Relaxed surfaces of In5Hf4Ir2 (Pbam)

Miller indices refer to the conventional cell with roughly a = 7.6 Å, b = 17.2 Å, c = 3.4 Å. A slab's termination, or an adsorbate's site, needn't be the most stable one. Unless it was free, the lattice is the bulk crystal's, which may come from another functional.

A (010) slab (16 Hf, 20 In and 8 Ir atoms), relaxed in RPBE:
44
Lattice="3.446 0 0 0 15.3645 0 0 0 33.0413" pbc="T T F"
In 0 3.895 7.418
In 1.723 1.302 8.312
In 1.723 9.044 8.567
Hf 0 6.57 9.12
Hf 0 14.234 9.183
In 1.723 11.715 10.012
In 1.723 4.06 10.199
Ir 1.723 7.051 11.02
Ir 1.723 14.782 11.029
Hf 0 1.616 11.517
Hf 0 9.298 11.509
Hf 0 5.395 12.537
Hf 0 13.06 12.469
Ir 1.723 10.92 13.002
Ir 1.723 3.235 13.056
In 1.723 0.229 13.788
In 1.723 7.908 13.768
Hf 0 2.628 15.013
Hf 0 10.306 14.967
In 1.723 12.895 15.312
In 1.723 5.212 15.35
In 0 0 16.521
In 0 7.682 16.521
In 1.723 2.47 17.729
In 1.723 10.153 17.691
Hf 0 12.737 18.029
Hf 0 5.058 18.075
In 1.723 7.457 19.273
In 1.723 15.136 19.254
Ir 1.723 4.444 20.039
Ir 1.723 12.13 19.985
Hf 0 9.97 20.505
Hf 0 2.305 20.573
Hf 0 6.067 21.533
Hf 0 13.748 21.524
Ir 1.723 0.583 22.012
Ir 1.723 8.314 22.022
In 1.723 11.304 22.843
In 1.723 3.65 23.029
Hf 0 1.13 23.859
Hf 0 8.795 23.921
In 1.723 6.321 24.474
In 1.723 14.063 24.73
In 0 11.469 25.623

A (010) slab with C added as an adsorbate (1 C, 32 Hf, 40 In and 16 Ir atoms), relaxed in RPBE with the first 46 atoms held:
89
Lattice="6.8921 0 0 0 15.3645 0 0 0 33.0413" pbc="T T F"
In 0 3.895 6.168
In 3.446 3.895 6.168
In 1.723 1.302 7.062
In 5.169 1.302 7.062
In 1.723 9.044 7.317
In 5.169 9.044 7.317
Hf 0 6.57 7.87
Hf 3.446 6.57 7.87
Hf 0 14.234 7.933
Hf 3.446 14.234 7.933
In 1.723 11.715 8.762
In 5.169 11.715 8.762
In 1.723 4.06 8.949
In 5.169 4.06 8.949
Ir 1.723 7.051 9.77
Ir 5.169 7.051 9.77
Ir 1.723 14.782 9.779
Ir 5.169 14.782 9.779
Hf 0 1.616 10.267
Hf 3.446 1.616 10.267
Hf 0 9.298 10.259
Hf 3.446 9.298 10.259
Hf 0 13.06 11.219
Hf 3.446 13.06 11.219
Hf 0 5.395 11.287
Hf 3.446 5.395 11.287
Ir 1.723 3.235 11.806
Ir 5.169 3.235 11.806
Ir 1.723 10.92 11.752
Ir 5.169 10.92 11.752
In 1.723 0.229 12.538
In 5.169 0.229 12.538
In 1.723 7.908 12.518
In 5.169 7.908 12.518
Hf 0 10.306 13.717
Hf 3.446 10.306 13.717
Hf 0 2.628 13.763
Hf 3.446 2.628 13.763
In 1.723 5.212 14.1
In 5.169 5.212 14.1
In 1.723 12.895 14.062
In 5.169 12.895 14.062
In 0 0 15.271
In 3.446 0 15.271
In 0 7.682 15.271
In 3.446 7.682 15.271
In 1.723 2.471 16.472
In 5.169 2.473 16.469
In 1.723 10.153 16.467
In 5.169 10.153 16.463
Hf 0.002 5.056 16.814
Hf 3.444 5.056 16.814
Hf 3.451 12.732 16.79
Hf 6.887 12.732 16.79
In 1.723 7.462 17.996
In 5.169 7.483 18.019
In 1.723 15.138 18.018
In 5.169 15.133 18.015
Ir 1.723 12.14 18.741
Ir 1.723 4.449 18.773
Ir 5.169 4.451 18.771
Ir 5.169 12.127 18.759
Hf 3.451 2.311 19.311
Hf 6.887 2.311 19.311
Hf 3.448 9.968 19.367
Hf 6.89 9.968 19.367
Hf 3.46 6.088 20.262
Hf 6.878 6.088 20.262
Hf 0.002 13.726 20.29
Hf 3.444 13.726 20.29
Ir 1.723 8.248 20.742
Ir 1.723 0.611 20.759
Ir 5.169 0.592 20.755
Ir 5.169 8.304 20.752
In 1.723 3.659 21.726
In 5.169 11.308 21.727
In 1.723 11.43 21.678
In 5.169 3.7 21.774
Hf 3.454 1.179 22.587
Hf 6.884 1.179 22.587
Hf 0.136 8.937 22.764
Hf 3.31 8.937 22.764
In 1.723 6.309 23.147
In 5.169 6.446 23.15
In 5.169 14.077 23.284
In 1.723 14.099 23.374
C 1.723 10.05 23.681
In 0.053 11.585 24.845
In 3.393 11.585 24.845

A (010) slab with C added as an adsorbate (1 C, 32 Hf, 40 In and 16 Ir atoms), relaxed in RPBE with the first 46 atoms held:
89
Lattice="6.8921 0 0 0 15.3645 0 0 0 33.0413" pbc="T T F"
In 0 3.895 6.168
In 3.446 3.895 6.168
In 1.723 1.302 7.062
In 5.169 1.302 7.062
In 1.723 9.044 7.317
In 5.169 9.044 7.317
Hf 0 6.57 7.87
Hf 3.446 6.57 7.87
Hf 0 14.234 7.933
Hf 3.446 14.234 7.933
In 1.723 11.715 8.762
In 5.169 11.715 8.762
In 1.723 4.06 8.949
In 5.169 4.06 8.949
Ir 1.723 7.051 9.77
Ir 5.169 7.051 9.77
Ir 1.723 14.782 9.779
Ir 5.169 14.782 9.779
Hf 0 1.616 10.267
Hf 3.446 1.616 10.267
Hf 0 9.298 10.259
Hf 3.446 9.298 10.259
Hf 0 13.06 11.219
Hf 3.446 13.06 11.219
Hf 0 5.395 11.287
Hf 3.446 5.395 11.287
Ir 1.723 3.235 11.806
Ir 5.169 3.235 11.806
Ir 1.723 10.92 11.752
Ir 5.169 10.92 11.752
In 1.723 0.229 12.538
In 5.169 0.229 12.538
In 1.723 7.908 12.518
In 5.169 7.908 12.518
Hf 0 10.306 13.717
Hf 3.446 10.306 13.717
Hf 0 2.628 13.763
Hf 3.446 2.628 13.763
In 1.723 5.212 14.1
In 5.169 5.212 14.1
In 1.723 12.895 14.062
In 5.169 12.895 14.062
In 0 0 15.271
In 3.446 0 15.271
In 0 7.682 15.271
In 3.446 7.682 15.271
In 1.723 10.152 16.438
In 5.169 10.158 16.436
In 1.723 2.476 16.494
In 5.169 2.477 16.497
Hf 0.001 5.055 16.832
Hf 3.445 5.055 16.832
Hf 0.003 12.737 16.764
Hf 3.443 12.737 16.764
In 1.723 7.467 18.031
In 5.169 7.452 18.033
In 1.723 15.131 17.984
In 5.169 15.16 18.017
Ir 1.723 12.128 18.711
Ir 5.169 12.143 18.714
Ir 1.723 4.45 18.788
Ir 5.169 4.442 18.798
Hf 3.449 9.968 19.248
Hf 6.889 9.968 19.248
Hf 0.003 2.25 19.395
Hf 3.443 2.25 19.395
Hf 0.012 6.075 20.289
Hf 3.434 6.075 20.289
Hf 3.458 13.764 20.251
Hf 6.88 13.764 20.251
Ir 1.723 0.526 20.751
Ir 5.169 0.61 20.788
Ir 1.723 8.345 20.78
Ir 5.169 8.312 20.776
In 1.723 11.317 21.566
In 5.169 11.332 21.56
In 5.169 3.666 21.707
In 1.723 3.792 21.795
Hf 3.455 8.843 22.667
Hf 6.883 8.843 22.667
Hf 0.154 1.302 22.774
Hf 3.292 1.302 22.774
In 5.169 6.329 23.238
In 1.723 6.424 23.266
In 1.723 14.015 23.251
In 5.169 14.099 23.287
C 1.723 2.363 23.618
In 3.505 11.534 24.348
In 6.833 11.534 24.348

A (010) slab with C added as an adsorbate (1 C, 32 Hf, 40 In and 16 Ir atoms), relaxed in RPBE with the first 46 atoms held:
89
Lattice="6.8921 0 0 0 15.3645 0 0 0 33.0413" pbc="T T F"
In 0 3.895 6.168
In 3.446 3.895 6.168
In 1.723 1.302 7.062
In 5.169 1.302 7.062
In 1.723 9.044 7.317
In 5.169 9.044 7.317
Hf 0 6.57 7.87
Hf 3.446 6.57 7.87
Hf 0 14.234 7.933
Hf 3.446 14.234 7.933
In 1.723 11.715 8.762
In 5.169 11.715 8.762
In 1.723 4.06 8.949
In 5.169 4.06 8.949
Ir 1.723 7.051 9.77
Ir 5.169 7.051 9.77
Ir 1.723 14.782 9.779
Ir 5.169 14.782 9.779
Hf 0 1.616 10.267
Hf 3.446 1.616 10.267
Hf 0 9.298 10.259
Hf 3.446 9.298 10.259
Hf 0 13.06 11.219
Hf 3.446 13.06 11.219
Hf 0 5.395 11.287
Hf 3.446 5.395 11.287
Ir 1.723 3.235 11.806
Ir 5.169 3.235 11.806
Ir 1.723 10.92 11.752
Ir 5.169 10.92 11.752
In 1.723 0.229 12.538
In 5.169 0.229 12.538
In 1.723 7.908 12.518
In 5.169 7.908 12.518
Hf 0 10.306 13.717
Hf 3.446 10.306 13.717
Hf 0 2.628 13.763
Hf 3.446 2.628 13.763
In 1.723 5.212 14.1
In 5.169 5.212 14.1
In 1.723 12.895 14.062
In 5.169 12.895 14.062
In 0 0 15.271
In 3.446 0 15.271
In 0 7.682 15.271
In 3.446 7.682 15.271
In 1.723 10.16 16.445
In 5.169 10.166 16.445
In 1.723 2.486 16.483
In 5.169 2.473 16.479
Hf 3.454 5.06 16.825
Hf 6.884 5.06 16.825
Hf 0.001 12.743 16.785
Hf 3.445 12.743 16.785
In 1.723 7.468 18.026
In 5.169 7.467 18.025
In 1.723 15.137 17.983
In 5.169 15.154 18.017
Ir 1.723 12.144 18.734
Ir 5.169 12.153 18.736
Ir 5.169 4.437 18.798
Ir 1.723 4.455 18.771
Hf 3.45 9.98 19.249
Hf 6.888 9.98 19.249
Hf 3.46 2.271 19.338
Hf 6.878 2.271 19.338
Hf 0 6.073 20.273
Hf 3.446 6.073 20.273
Hf 0.001 13.824 20.291
Hf 3.446 13.824 20.291
Ir 1.723 0.612 20.727
Ir 5.169 0.588 20.794
Ir 1.723 8.32 20.773
Ir 5.169 8.323 20.775
In 1.723 11.31 21.572
In 5.169 11.333 21.566
In 1.723 3.66 21.705
In 5.169 3.622 21.78
Hf 0.009 8.83 22.664
Hf 3.437 8.83 22.664
Hf 0.153 1.139 22.823
Hf 3.293 1.139 22.823
In 1.723 6.334 23.215
In 5.169 6.328 23.207
In 5.169 13.995 23.238
In 1.723 13.937 23.592
C 1.723 0.806 24.136
In 0.008 11.466 24.4
In 3.439 11.466 24.4

A (010) slab (32 Hf, 40 In and 16 Ir atoms), relaxed in RPBE with the first 46 atoms held:
88
Lattice="6.8921 0 0 0 15.3645 0 0 0 33.0413" pbc="T T F"
In 0 3.895 6.168
In 3.446 3.895 6.168
In 1.723 1.302 7.062
In 5.169 1.302 7.062
In 1.723 9.044 7.317
In 5.169 9.044 7.317
Hf 0 6.57 7.87
Hf 3.446 6.57 7.87
Hf 0 14.234 7.933
Hf 3.446 14.234 7.933
In 1.723 11.715 8.762
In 5.169 11.715 8.762
In 1.723 4.06 8.949
In 5.169 4.06 8.949
Ir 1.723 7.051 9.77
Ir 5.169 7.051 9.77
Ir 1.723 14.782 9.779
Ir 5.169 14.782 9.779
Hf 0 1.616 10.267
Hf 3.446 1.616 10.267
Hf 0 9.298 10.259
Hf 3.446 9.298 10.259
Hf 0 13.06 11.219
Hf 3.446 13.06 11.219
Hf 0 5.395 11.287
Hf 3.446 5.395 11.287
Ir 1.723 3.235 11.806
Ir 5.169 3.235 11.806
Ir 1.723 10.92 11.752
Ir 5.169 10.92 11.752
In 1.723 0.229 12.538
In 5.169 0.229 12.538
In 1.723 7.908 12.518
In 5.169 7.908 12.518
Hf 0 10.306 13.717
Hf 3.446 10.306 13.717
Hf 0 2.628 13.763
Hf 3.446 2.628 13.763
In 1.723 5.212 14.1
In 5.169 5.212 14.1
In 1.723 12.895 14.062
In 5.169 12.895 14.062
In 0 0 15.271
In 3.446 0 15.271
In 0 7.682 15.271
In 3.446 7.682 15.271
In 1.723 10.157 16.446
In 5.169 10.158 16.446
In 1.723 2.48 16.483
In 5.169 2.48 16.483
Hf 0 5.064 16.829
Hf 3.446 5.064 16.829
Hf 0 12.738 16.777
Hf 3.446 12.738 16.777
In 1.723 7.469 18.033
In 5.169 7.469 18.033
In 1.723 15.146 18.009
In 5.169 15.146 18.01
Ir 1.723 12.144 18.734
Ir 5.169 12.145 18.734
Ir 1.723 4.462 18.795
Ir 5.169 4.462 18.795
Hf 0 2.308 19.329
Hf 3.446 2.308 19.329
Hf 0 9.977 19.261
Hf 3.446 9.977 19.261
Hf 0 6.086 20.292
Hf 3.446 6.086 20.292
Hf 0 13.751 20.28
Hf 3.446 13.751 20.28
Ir 1.723 0.593 20.766
Ir 5.169 0.594 20.767
Ir 1.723 8.333 20.779
Ir 5.169 8.333 20.779
In 1.723 11.324 21.597
In 5.169 11.324 21.597
In 1.723 3.671 21.785
In 5.169 3.671 21.784
Hf 0.001 1.151 22.608
Hf 3.445 1.151 22.608
Hf 0.001 8.826 22.68
Hf 3.446 8.826 22.68
In 1.723 6.35 23.229
In 5.169 6.35 23.229
In 1.723 14.086 23.487
In 5.169 14.085 23.483
In 0.001 11.493 24.374
In 3.445 11.493 24.374

A (010) slab with CH3 added as an adsorbate (1 C, 3 H, 32 Hf, 40 In and 16 Ir atoms), relaxed in RPBE with the first 46 atoms held:
92
Lattice="6.8921 0 0 0 15.3645 0 0 0 33.0413" pbc="T T F"
In 0 3.895 6.168
In 3.446 3.895 6.168
In 1.723 1.302 7.062
In 5.169 1.302 7.062
In 1.723 9.044 7.317
In 5.169 9.044 7.317
Hf 0 6.57 7.87
Hf 3.446 6.57 7.87
Hf 0 14.234 7.933
Hf 3.446 14.234 7.933
In 1.723 11.715 8.762
In 5.169 11.715 8.762
In 1.723 4.06 8.949
In 5.169 4.06 8.949
Ir 1.723 7.051 9.77
Ir 5.169 7.051 9.77
Ir 1.723 14.782 9.779
Ir 5.169 14.782 9.779
Hf 0 1.616 10.267
Hf 3.446 1.616 10.267
Hf 0 9.298 10.259
Hf 3.446 9.298 10.259
Hf 0 13.06 11.219
Hf 3.446 13.06 11.219
Hf 0 5.395 11.287
Hf 3.446 5.395 11.287
Ir 1.723 3.235 11.806
Ir 5.169 3.235 11.806
Ir 1.723 10.92 11.752
Ir 5.169 10.92 11.752
In 1.723 0.229 12.538
In 5.169 0.229 12.538
In 1.723 7.908 12.518
In 5.169 7.908 12.518
Hf 0 10.306 13.717
Hf 3.446 10.306 13.717
Hf 0 2.628 13.763
Hf 3.446 2.628 13.763
In 1.723 5.212 14.1
In 5.169 5.212 14.1
In 1.723 12.895 14.062
In 5.169 12.895 14.062
In 0 0 15.271
In 3.446 0 15.271
In 0 7.682 15.271
In 3.446 7.682 15.271
In 1.706 10.166 16.443
In 5.186 10.166 16.445
In 1.699 2.466 16.488
In 5.19 2.477 16.494
Hf 0.011 5.073 16.74
Hf 0.001 12.761 16.689
Hf 3.435 5.023 16.9
Hf 3.448 12.715 16.902
In 1.754 7.458 18.017
In 5.137 7.452 18.019
In 1.763 15.149 18.045
In 5.146 15.142 18.038
Ir 1.551 12.149 18.737
Ir 5.34 12.142 18.728
Ir 1.578 4.436 18.79
Ir 5.305 4.445 18.761
Hf 3.438 10.12 19.19
Hf 3.426 2.404 19.298
Hf 0.002 9.801 19.289
Hf 0.007 2.119 19.393
Hf 3.438 5.949 20.222
Hf 3.437 13.608 20.217
Hf 0 6.219 20.286
Hf 0.01 13.92 20.333
Ir 1.893 0.593 20.833
Ir 4.956 0.605 20.807
Ir 1.914 8.31 20.76
Ir 4.975 8.312 20.763
In 5.2 11.272 21.54
In 5.218 3.699 21.607
In 1.682 11.309 21.569
In 1.691 3.626 21.767
Hf 0.01 8.761 22.498
Hf 6.804 1.148 22.582
Hf 3.428 8.857 22.792
Hf 3.525 1.28 22.873
In 5.187 13.902 23.147
In 1.725 6.32 23.207
In 5.151 6.333 23.167
In 1.682 14.134 23.413
In 3.396 11.62 24.339
In 0.011 11.358 24.365
C 5.162 1.746 24.564
H 4.689 2.731 24.759
H 6.21 1.907 24.897
H 4.766 1.033 25.312

A (010) slab (32 Hf, 40 In and 16 Ir atoms), relaxed in RPBE with the first 46 atoms held:
88
Lattice="6.8921 0 0 0 15.3645 0 0 0 33.0413" pbc="T T F"
In 0 3.895 6.168
In 3.446 3.895 6.168
In 1.723 1.302 7.062
In 5.169 1.302 7.062
In 1.723 9.044 7.317
In 5.169 9.044 7.317
Hf 0 6.57 7.87
Hf 3.446 6.57 7.87
Hf 0 14.234 7.933
Hf 3.446 14.234 7.933
In 1.723 11.715 8.762
In 5.169 11.715 8.762
In 1.723 4.06 8.949
In 5.169 4.06 8.949
Ir 1.723 7.051 9.77
Ir 5.169 7.051 9.77
Ir 1.723 14.782 9.779
Ir 5.169 14.782 9.779
Hf 0 1.616 10.267
Hf 3.446 1.616 10.267
Hf 0 9.298 10.259
Hf 3.446 9.298 10.259
Hf 0 13.06 11.219
Hf 3.446 13.06 11.219
Hf 0 5.395 11.287
Hf 3.446 5.395 11.287
Ir 1.723 3.235 11.806
Ir 5.169 3.235 11.806
Ir 1.723 10.92 11.752
Ir 5.169 10.92 11.752
In 1.723 0.229 12.538
In 5.169 0.229 12.538
In 1.723 7.908 12.518
In 5.169 7.908 12.518
Hf 0 10.306 13.717
Hf 3.446 10.306 13.717
Hf 0 2.628 13.763
Hf 3.446 2.628 13.763
In 1.723 5.212 14.1
In 5.169 5.212 14.1
In 1.723 12.895 14.062
In 5.169 12.895 14.062
In 0 0 15.271
In 3.446 0 15.271
In 0 7.682 15.271
In 3.446 7.682 15.271
In 1.706 2.477 16.486
In 5.186 2.477 16.487
In 1.707 10.158 16.451
In 5.185 10.159 16.45
Hf 0.001 12.75 16.682
Hf 0 5.078 16.755
Hf 3.446 5.033 16.915
Hf 3.445 12.708 16.892
In 1.758 7.457 18.038
In 5.136 7.458 18.036
In 1.744 15.132 18.014
In 5.15 15.131 18.016
Ir 1.552 12.138 18.731
Ir 5.34 12.138 18.731
Ir 1.581 4.454 18.79
Ir 5.312 4.455 18.791
Hf 3.45 10.128 19.201
Hf 6.891 2.15 19.349
Hf 3.446 2.432 19.29
Hf 0.003 9.809 19.307
Hf 3.447 13.608 20.209
Hf 3.448 5.95 20.254
Hf 0 6.219 20.315
Hf 0.002 13.876 20.33
Ir 1.903 0.589 20.759
Ir 4.983 0.588 20.762
Ir 1.919 8.327 20.775
Ir 4.978 8.327 20.775
In 1.699 11.313 21.57
In 5.201 11.316 21.569
In 1.688 3.665 21.747
In 5.203 3.666 21.752
Hf 6.891 1.124 22.464
Hf 0.004 8.783 22.51
Hf 3.439 1.21 22.71
Hf 3.447 8.882 22.806
In 1.736 6.353 23.198
In 5.161 6.356 23.197
In 5.218 14.083 23.396
In 1.659 14.094 23.456
In 0.019 11.374 24.35
In 3.439 11.632 24.328

A (010) slab with C added as an adsorbate (1 C, 32 Hf, 40 In and 16 Ir atoms), relaxed in RPBE with the first 46 atoms held:
89
Lattice="6.8921 0 0 0 15.3645 0 0 0 33.0413" pbc="T T F"
In 0 3.895 6.168
In 3.446 3.895 6.168
In 1.723 1.302 7.062
In 5.169 1.302 7.062
In 1.723 9.044 7.317
In 5.169 9.044 7.317
Hf 0 6.57 7.87
Hf 3.446 6.57 7.87
Hf 0 14.234 7.933
Hf 3.446 14.234 7.933
In 1.723 11.715 8.762
In 5.169 11.715 8.762
In 1.723 4.06 8.949
In 5.169 4.06 8.949
Ir 1.723 7.051 9.77
Ir 5.169 7.051 9.77
Ir 1.723 14.782 9.779
Ir 5.169 14.782 9.779
Hf 0 1.616 10.267
Hf 3.446 1.616 10.267
Hf 0 9.298 10.259
Hf 3.446 9.298 10.259
Hf 0 13.06 11.219
Hf 3.446 13.06 11.219
Hf 0 5.395 11.287
Hf 3.446 5.395 11.287
Ir 1.723 3.235 11.806
Ir 5.169 3.235 11.806
Ir 1.723 10.92 11.752
Ir 5.169 10.92 11.752
In 1.723 0.229 12.538
In 5.169 0.229 12.538
In 1.723 7.908 12.518
In 5.169 7.908 12.518
Hf 0 10.306 13.717
Hf 3.446 10.306 13.717
Hf 0 2.628 13.763
Hf 3.446 2.628 13.763
In 1.723 5.212 14.1
In 5.169 5.212 14.1
In 1.723 12.895 14.062
In 5.169 12.895 14.062
In 0 0 15.271
In 3.446 0 15.271
In 0 7.682 15.271
In 3.446 7.682 15.271
In 1.74 2.472 16.476
In 5.155 2.471 16.479
In 5.155 10.149 16.469
In 1.738 10.155 16.467
Hf 3.452 5.072 16.734
Hf 3.447 12.74 16.69
Hf 0.003 5.025 16.909
Hf 6.887 12.706 16.91
In 1.678 7.472 18.029
In 5.192 7.45 18.004
In 1.72 15.124 18.019
In 5.187 15.129 18.024
Ir 4.996 12.136 18.745
Ir 1.883 4.455 18.772
Ir 5.02 4.45 18.773
Ir 1.894 12.134 18.751
Hf 3.45 2.15 19.336
Hf 0.01 2.453 19.273
Hf 0.01 10.127 19.288
Hf 3.452 9.801 19.392
Hf 0.019 5.936 20.214
Hf 0.005 13.606 20.214
Hf 3.437 6.236 20.31
Hf 3.445 13.869 20.351
Ir 5.395 8.255 20.734
Ir 1.534 0.597 20.756
Ir 5.37 0.611 20.754
Ir 1.547 8.307 20.753
In 5.153 11.438 21.641
In 1.78 3.698 21.742
In 5.124 3.661 21.707
In 1.724 11.31 21.67
Hf 3.447 1.139 22.441
Hf 3.584 8.885 22.605
Hf 0.004 1.251 22.707
Hf 6.747 9.031 22.863
In 5.246 6.331 23.114
In 1.669 6.461 23.12
In 1.703 14.094 23.258
In 5.157 14.117 23.338
C 5.058 10.087 23.649
In 3.3 11.58 24.567
In 6.597 11.628 25.029
